Relaxed surfaces of TiZnN2 (Pna21)

Miller indices refer to the conventional cell with roughly a = 5.7 Å, b = 6.5 Å, c = 5.2 Å. A slab's termination, or an adsorbate's site, needn't be the most stable one. Unless it was free, the lattice is the bulk crystal's, which may come from another functional.

A (100) slab with C added as an adsorbate (CN16Ti8Zn8), relaxed in RPBE with the first 20 atoms held:
33
Lattice="5.2871 0 0 0 6.6257 0 0 0 24.356" pbc="T T F"
Ti 2.675 2.461 6.191
N 4.486 2.531 6.22
N 4.743 5.697 6.202
Zn 2.836 5.756 6.521
Zn 5.278 0.805 7.01
N 1.955 4.024 6.971
Ti 5.242 4.157 7.047
N 2.075 0.907 7.122
Ti 2.633 0.868 9.043
Zn 2.655 4.135 9.044
N 4.728 4.231 8.977
N 4.56 0.781 9.101
Ti 5.264 5.812 9.935
N 1.936 5.899 9.867
N 2.075 2.427 10.037
Zn 5.27 2.516 9.983
N 4.718 5.74 11.819
Ti 2.62 2.499 11.921
Zn 2.627 5.829 11.873
N 4.58 2.586 11.989
N 1.917 4.09 12.802
Ti 0 4.18 12.784
Zn 0.005 0.831 12.893
N 2.077 0.921 12.851
N 4.757 4.284 14.732
Ti 2.593 0.792 14.786
N 4.552 0.687 14.882
Zn 2.347 4.021 14.925
N 1.885 5.81 15.623
N 2.071 2.276 15.711
Ti 0.073 5.87 15.842
Zn 0.161 2.096 15.928
C 4.715 3.919 15.98

A (100) slab with C added as an adsorbate (CN16Ti8Zn8), relaxed in RPBE with the first 20 atoms held:
33
Lattice="5.2871 0 0 0 6.6257 0 0 0 24.356" pbc="T T F"
Ti 2.675 2.461 6.191
N 4.486 2.531 6.22
N 4.743 5.697 6.202
Zn 2.836 5.756 6.521
Zn 5.278 0.805 7.01
N 1.955 4.024 6.971
Ti 5.242 4.157 7.047
N 2.075 0.907 7.122
Ti 2.633 0.868 9.043
Zn 2.655 4.135 9.044
N 4.728 4.231 8.977
N 4.56 0.781 9.101
Ti 5.264 5.812 9.935
N 1.936 5.899 9.867
N 2.075 2.427 10.037
Zn 5.27 2.516 9.983
N 4.718 5.74 11.819
Ti 2.62 2.499 11.921
Zn 2.627 5.829 11.873
N 4.58 2.586 11.989
N 1.888 4.108 12.761
Zn 0.011 0.773 12.867
N 2.123 0.928 12.883
Ti 5.236 4.19 12.853
N 4.534 4.17 14.724
Zn 2.465 3.997 14.77
Ti 2.126 0.906 14.85
Zn 4.955 2.264 15.405
N 1.594 2.43 15.603
Ti 5.186 5.632 15.79
N 3.881 0.603 15.983
N 1.891 5.818 16.063
C 3.204 6.098 16.316

A (100) slab with C added as an adsorbate (CN16Ti8Zn8), relaxed in RPBE with the first 20 atoms held:
33
Lattice="5.2871 0 0 0 6.6257 0 0 0 24.356" pbc="T T F"
Ti 2.675 2.461 6.191
N 4.486 2.531 6.22
N 4.743 5.697 6.202
Zn 2.836 5.756 6.521
Zn 5.278 0.805 7.01
N 1.955 4.024 6.971
Ti 5.242 4.157 7.047
N 2.075 0.907 7.122
Ti 2.633 0.868 9.043
Zn 2.655 4.135 9.044
N 4.728 4.231 8.977
N 4.56 0.781 9.101
Ti 5.264 5.812 9.935
N 1.936 5.899 9.867
N 2.075 2.427 10.037
Zn 5.27 2.516 9.983
N 4.718 5.74 11.819
Ti 2.62 2.499 11.921
Zn 2.627 5.829 11.873
N 4.58 2.586 11.989
Zn 0.028 0.844 12.712
N 1.92 4.088 12.746
N 2.064 0.909 12.866
Ti 5.28 4.175 12.86
N 4.647 0.567 14.849
Ti 2.562 0.816 14.776
Zn 2.696 4.084 14.769
N 4.734 4.207 14.753
N 2.127 2.353 15.595
N 1.935 5.797 15.607
Zn 0.258 2.779 15.868
Ti 0.153 5.647 15.865
C 4.818 0.974 16.092

A (100) slab with C added as an adsorbate (CN16Ti8Zn8), relaxed in RPBE with the first 20 atoms held:
33
Lattice="5.2871 0 0 0 6.6257 0 0 0 24.356" pbc="T T F"
Ti 2.675 2.461 6.191
N 4.486 2.531 6.22
N 4.743 5.697 6.202
Zn 2.836 5.756 6.521
Zn 5.278 0.805 7.01
N 1.955 4.024 6.971
Ti 5.242 4.157 7.047
N 2.075 0.907 7.122
Ti 2.633 0.868 9.043
Zn 2.655 4.135 9.044
N 4.728 4.231 8.977
N 4.56 0.781 9.101
Ti 5.264 5.812 9.935
N 1.936 5.899 9.867
N 2.075 2.427 10.037
Zn 5.27 2.516 9.983
N 4.718 5.74 11.819
Ti 2.62 2.499 11.921
Zn 2.627 5.829 11.873
N 4.58 2.586 11.989
Zn 0.108 0.854 12.544
N 1.918 4.066 12.783
N 2.095 0.903 12.903
Ti 5.253 4.2 12.885
N 4.55 4.495 14.606
Ti 2.501 0.706 14.847
Zn 2.517 4.196 14.831
N 1.663 5.855 15.614
N 4.237 0.823 15.791
N 2.435 2.39 15.802
Ti 5.144 5.717 15.879
C 3.665 1.978 16.225
Zn 4.692 3.516 17.248

A (100) slab with C added as an adsorbate (CN16Ti8Zn8), relaxed in RPBE with the first 20 atoms held:
33
Lattice="5.2871 0 0 0 6.6257 0 0 0 24.356" pbc="T T F"
Ti 2.675 2.461 6.191
N 4.486 2.531 6.22
N 4.743 5.697 6.202
Zn 2.836 5.756 6.521
Zn 5.278 0.805 7.01
N 1.955 4.024 6.971
Ti 5.242 4.157 7.047
N 2.075 0.907 7.122
Ti 2.633 0.868 9.043
Zn 2.655 4.135 9.044
N 4.728 4.231 8.977
N 4.56 0.781 9.101
Ti 5.264 5.812 9.935
N 1.936 5.899 9.867
N 2.075 2.427 10.037
Zn 5.27 2.516 9.983
N 4.718 5.74 11.819
Ti 2.62 2.499 11.921
Zn 2.627 5.829 11.873
N 4.58 2.586 11.989
N 1.937 4.11 12.799
Ti 5.283 4.195 12.798
Zn 0.001 0.827 12.853
N 2.078 0.919 12.897
Zn 2.758 3.834 14.691
N 4.733 4.281 14.708
N 4.508 0.804 14.777
Ti 2.512 0.8 14.887
Zn 0.149 2.457 15.365
N 2.049 2.37 15.704
Ti 4.782 5.826 15.809
N 1.535 5.971 16.35
C 2.765 5.778 16.439

A (120) slab with C added as an adsorbate (CN24Ti12Zn12), relaxed in RPBE with the first 24 atoms held:
49
Lattice="5.2871 0 0 0 13.2506 0 0 0 21.6131" pbc="T T F"
N 1.832 0.025 6.175
N 2.11 3.45 6.234
Ti 0.026 9.948 6.249
N 1.842 9.858 6.233
Ti 0.066 0.048 6.266
N 2.052 6.664 6.352
Zn 0.222 3.357 6.573
Zn 0.125 6.667 6.634
Zn 2.655 1.694 6.976
N 4.694 11.596 6.966
Ti 2.64 4.962 7.12
Ti 2.588 8.282 7.115
N 4.565 8.42 7.069
Zn 2.588 11.623 7.055
N 4.729 1.603 7.202
N 4.608 4.991 7.313
N 1.928 4.925 9.022
N 2.084 8.351 9.014
N 1.911 1.553 9.136
Ti 5.263 1.651 9.112
N 2.069 11.608 9.114
Zn 5.275 11.634 9.111
Ti 0.01 4.946 9.153
Zn 0.01 8.315 9.179
Zn 2.72 3.252 9.702
N 4.557 0.109 9.955
N 4.706 3.3 10.027
Zn 2.64 6.591 10.001
Ti 2.647 9.959 9.962
Ti 2.617 13.248 10.038
N 4.726 6.541 10.073
N 4.565 9.981 10.085
N 1.947 9.905 11.794
N 2.067 0.006 11.917
Ti 5.238 6.633 11.989
Ti 5.266 9.932 11.996
Zn 4.894 3.28 12.079
N 1.897 6.504 12.055
Zn 0.035 13.168 12.14
Zn 2.749 8.246 12.496
N 2.192 3.285 12.622
Zn 2.848 11.516 12.557
N 4.673 8.238 12.764
N 4.519 1.57 12.93
N 4.522 5.075 12.89
N 4.732 11.428 12.896
Ti 2.771 1.388 13.133
Ti 2.717 5.155 13.165
C 2.159 3.276 13.927

A (120) slab with C added as an adsorbate (CN24Ti12Zn12, net moment 2 μB), relaxed in RPBE with the first 24 atoms held:
49
Lattice="5.2871 0 0 0 13.2506 0 0 0 21.6131" pbc="T T F"
N 1.832 0.025 6.175
N 2.11 3.45 6.234
Ti 0.026 9.948 6.249
N 1.842 9.858 6.233
Ti 0.066 0.048 6.266
N 2.052 6.664 6.352
Zn 0.222 3.357 6.573
Zn 0.125 6.667 6.634
Zn 2.655 1.694 6.976
N 4.694 11.596 6.966
Ti 2.64 4.962 7.12
Ti 2.588 8.282 7.115
N 4.565 8.42 7.069
Zn 2.588 11.623 7.055
N 4.729 1.603 7.202
N 4.608 4.991 7.313
N 1.928 4.925 9.022
N 2.084 8.351 9.014
N 1.911 1.553 9.136
Ti 5.263 1.651 9.112
N 2.069 11.608 9.114
Zn 5.275 11.634 9.111
Ti 0.01 4.946 9.153
Zn 0.01 8.315 9.179
Zn 2.678 3.277 9.926
N 4.545 0.087 9.961
N 4.727 3.269 10.048
Zn 2.637 6.571 10.003
Ti 2.6 9.941 9.988
Ti 2.605 13.241 9.968
N 4.732 6.543 10.112
N 4.532 10.014 10.215
Zn 0.062 13.249 11.712
N 2.06 13.2 11.82
N 1.843 9.856 11.859
Zn 0.126 3.399 11.98
Ti 5.201 6.582 12.031
N 1.853 6.392 12.067
Ti 5.193 9.962 12.081
Zn 2.675 8.133 12.531
N 4.627 8.301 12.747
Zn 2.657 11.466 12.695
N 1.88 2.907 12.775
Ti 2.65 4.731 12.781
N 4.496 4.964 12.802
N 4.64 11.68 13.114
Ti 1.995 1.061 13.35
C 4.66 12.979 13.641
N 3.606 0.362 14.105

A (120) slab with C added as an adsorbate (CN24Ti12Zn12), relaxed in RPBE with the first 24 atoms held:
49
Lattice="5.2871 0 0 0 13.2506 0 0 0 21.6131" pbc="T T F"
N 1.832 0.025 6.175
N 2.11 3.45 6.234
Ti 0.026 9.948 6.249
N 1.842 9.858 6.233
Ti 0.066 0.048 6.266
N 2.052 6.664 6.352
Zn 0.222 3.357 6.573
Zn 0.125 6.667 6.634
Zn 2.655 1.694 6.976
N 4.694 11.596 6.966
Ti 2.64 4.962 7.12
Ti 2.588 8.282 7.115
N 4.565 8.42 7.069
Zn 2.588 11.623 7.055
N 4.729 1.603 7.202
N 4.608 4.991 7.313
N 1.928 4.925 9.022
N 2.084 8.351 9.014
N 1.911 1.553 9.136
Ti 5.263 1.651 9.112
N 2.069 11.608 9.114
Zn 5.275 11.634 9.111
Ti 0.01 4.946 9.153
Zn 0.01 8.315 9.179
Ti 2.678 0.008 9.924
N 4.544 0.089 9.868
Zn 2.649 6.585 9.924
Zn 2.641 3.275 10.021
N 4.72 3.3 10.033
Ti 2.627 9.967 9.994
N 4.72 6.556 10.087
N 4.54 9.987 10.142
N 1.894 9.859 11.845
N 2.329 0.169 11.896
N 1.905 6.469 12.013
Ti 5.224 6.589 11.981
Zn 5.283 3.269 12.089
Ti 5.225 9.899 12.055
N 2.061 3.385 12.167
Zn 2.748 8.182 12.46
N 4.669 8.203 12.76
Ti 2.664 4.992 12.912
N 4.489 5.049 12.887
Ti 2.835 1.771 13.006
Zn 2.725 11.165 13.075
C 2.062 13.091 13.117
N 4.627 1.699 13.215
N 4.656 11.271 13.182
Zn 5.105 13.097 13.261

A (120) slab with C added as an adsorbate (CN24Ti12Zn12), relaxed in RPBE with the first 24 atoms held:
49
Lattice="5.2871 0 0 0 13.2506 0 0 0 21.6131" pbc="T T F"
N 1.832 0.025 6.175
N 2.11 3.45 6.234
Ti 0.026 9.948 6.249
N 1.842 9.858 6.233
Ti 0.066 0.048 6.266
N 2.052 6.664 6.352
Zn 0.222 3.357 6.573
Zn 0.125 6.667 6.634
Zn 2.655 1.694 6.976
N 4.694 11.596 6.966
Ti 2.64 4.962 7.12
Ti 2.588 8.282 7.115
N 4.565 8.42 7.069
Zn 2.588 11.623 7.055
N 4.729 1.603 7.202
N 4.608 4.991 7.313
N 1.928 4.925 9.022
N 2.084 8.351 9.014
N 1.911 1.553 9.136
Ti 5.263 1.651 9.112
N 2.069 11.608 9.114
Zn 5.275 11.634 9.111
Ti 0.01 4.946 9.153
Zn 0.01 8.315 9.179
N 4.706 3.295 9.94
Zn 2.642 6.604 9.936
Ti 2.616 0.015 10.015
N 4.551 0.103 9.987
Zn 2.621 3.279 10.033
Ti 2.624 9.954 9.988
N 4.703 6.577 10.113
N 4.547 9.974 10.116
N 1.926 9.951 11.822
N 2.094 0.104 11.93
N 1.84 6.381 11.892
Zn 5.257 3.38 11.983
Ti 5.25 6.512 11.954
Ti 5.254 10.031 11.992
Zn 0.016 0.066 12.118
N 2.053 3.328 12.224
Zn 2.842 11.588 12.53
Ti 2.822 5.046 12.703
N 4.75 11.539 12.839
Ti 2.731 1.662 12.891
N 4.507 1.75 12.916
Zn 2.084 8.302 13.011
N 4.971 8.288 13.015
C 3.918 7.594 13.557
N 4.056 6.257 13.725

A (120) slab with C added as an adsorbate (CN24Ti12Zn12), relaxed in RPBE with the first 24 atoms held:
49
Lattice="5.2871 0 0 0 13.2506 0 0 0 21.6131" pbc="T T F"
N 1.832 0.025 6.175
N 2.11 3.45 6.234
Ti 0.026 9.948 6.249
N 1.842 9.858 6.233
Ti 0.066 0.048 6.266
N 2.052 6.664 6.352
Zn 0.222 3.357 6.573
Zn 0.125 6.667 6.634
Zn 2.655 1.694 6.976
N 4.694 11.596 6.966
Ti 2.64 4.962 7.12
Ti 2.588 8.282 7.115
N 4.565 8.42 7.069
Zn 2.588 11.623 7.055
N 4.729 1.603 7.202
N 4.608 4.991 7.313
N 1.928 4.925 9.022
N 2.084 8.351 9.014
N 1.911 1.553 9.136
Ti 5.263 1.651 9.112
N 2.069 11.608 9.114
Zn 5.275 11.634 9.111
Ti 0.01 4.946 9.153
Zn 0.01 8.315 9.179
Zn 2.685 6.609 9.833
Ti 2.615 0.01 9.996
N 4.554 0.103 9.98
N 4.709 3.301 9.985
Ti 2.654 9.96 9.985
Zn 2.621 3.267 10.066
N 4.714 6.568 10.092
N 4.572 9.987 10.082
N 1.97 9.956 11.824
N 2.045 0.049 11.887
Ti 5.204 6.645 11.974
Ti 0 9.97 11.97
Zn 5.264 3.203 12.056
N 1.984 6.356 12.069
Zn 5.273 13.219 12.136
N 2.022 3.208 12.183
Zn 2.864 11.614 12.533
N 4.708 8.261 12.718
N 4.603 5.021 12.802
Ti 2.667 1.557 12.903
N 4.738 11.453 12.897
N 4.443 1.607 12.979
Ti 2.824 4.793 13.015
Zn 2.8 8.654 13.06
C 2.222 6.764 13.299

A (120) slab with C added as an adsorbate (CN24Ti12Zn12, net moment 1.6 μB), relaxed in RPBE with the first 24 atoms held:
49
Lattice="5.2871 0 0 0 13.2506 0 0 0 21.6131" pbc="T T F"
N 1.832 0.025 6.175
N 2.11 3.45 6.234
Ti 0.026 9.948 6.249
N 1.842 9.858 6.233
Ti 0.066 0.048 6.266
N 2.052 6.664 6.352
Zn 0.222 3.357 6.573
Zn 0.125 6.667 6.634
Zn 2.655 1.694 6.976
N 4.694 11.596 6.966
Ti 2.64 4.962 7.12
Ti 2.588 8.282 7.115
N 4.565 8.42 7.069
Zn 2.588 11.623 7.055
N 4.729 1.603 7.202
N 4.608 4.991 7.313
N 1.928 4.925 9.022
N 2.084 8.351 9.014
N 1.911 1.553 9.136
Ti 5.263 1.651 9.112
N 2.069 11.608 9.114
Zn 5.275 11.634 9.111
Ti 0.01 4.946 9.153
Zn 0.01 8.315 9.179
Ti 2.599 0.01 10.009
N 4.551 0.11 10.029
Zn 2.629 3.28 10.032
N 4.705 3.272 10.016
Zn 2.65 6.588 9.973
Ti 2.639 9.946 9.971
N 4.735 6.537 10.099
N 4.559 9.98 10.103
N 1.928 9.906 11.811
N 2.038 0.046 11.93
Zn 0.053 3.562 11.904
Zn 0.043 12.888 11.855
N 1.905 6.486 12.027
Ti 5.235 6.626 12.022
Ti 5.248 9.895 12.007
N 2.027 3.183 12.133
Zn 2.721 8.22 12.527
Zn 2.801 11.518 12.613
Ti 2.675 4.917 12.805
N 4.649 8.244 12.778
N 4.531 5.046 12.885
N 4.689 11.417 12.911
Ti 2.053 1.556 13.081
C 5.22 1.565 13.791
N 4.027 1.569 13.913
